Relaxed structures from a DFT study of gaseous Si(NHtBu); name: (tert-butylamido)silicon

They can include metastable forms and fragments. An ion may have rearranged or come apart. Learned potentials proposed many of the starting structures.

The neutral form of Si(NHtBu) (4 C, 10 H, 1 N and 1 Si atoms, doublet), relaxed in ωB97X-D3(BJ):
16
pbc="F F F"
Si -1.159 1.386 -2.363
C 0.541 0.878 1.115
C -0.054 0.041 -0.026
C 1.051 -0.39 -0.989
C -0.766 -1.194 0.542
N -1.048 0.867 -0.745
H 1.051 1.767 0.714
H -0.25 1.217 1.805
H 1.268 0.289 1.697
H 1.567 0.483 -1.418
H 0.643 -0.982 -1.823
H 1.792 -1.005 -0.456
H -1.583 -0.896 1.22
H -0.066 -1.824 1.113
H -1.198 -1.796 -0.271
H -1.789 1.159 -0.116

The cation of Si(NHtBu) (4 C, 10 H, 1 N and 1 Si atoms, charge +1, singlet), relaxed in ωB97X-D3(BJ):
16
pbc="F F F"
Si -0.763 1.129 -2.33
C 0.539 0.883 1.141
C -0.073 0.04 0.023
C 0.98 -0.34 -1.026
C -0.785 -1.198 0.567
N -1.064 0.878 -0.73
H 1.038 1.779 0.741
H -0.234 1.203 1.857
H 1.281 0.288 1.693
H 1.493 0.556 -1.436
H 0.539 -0.942 -1.849
H 1.779 -0.966 -0.602
H -1.58 -0.913 1.273
H -0.067 -1.833 1.108
H -1.233 -1.792 -0.244
H -1.849 1.227 -0.187

The anion of Si(NHtBu) (4 C, 10 H, 1 N and 1 Si atoms, charge -1, triplet), relaxed in ωB97X-D3(BJ):
16
pbc="F F F"
Si -1.695 0.67 -2.385
C 0.549 0.843 1.182
C -0.031 0.096 -0.03
C 1.116 -0.332 -0.953
C -0.784 -1.157 0.461
N -0.912 1 -0.769
H 1.099 1.737 0.847
H -0.261 1.174 1.855
H 1.233 0.201 1.766
H 1.679 0.553 -1.292
H 0.711 -0.828 -1.85
H 1.805 -1.024 -0.437
H -1.604 -0.867 1.141
H -0.12 -1.86 0.996
H -1.237 -1.671 -0.403
H -1.549 1.462 -0.13
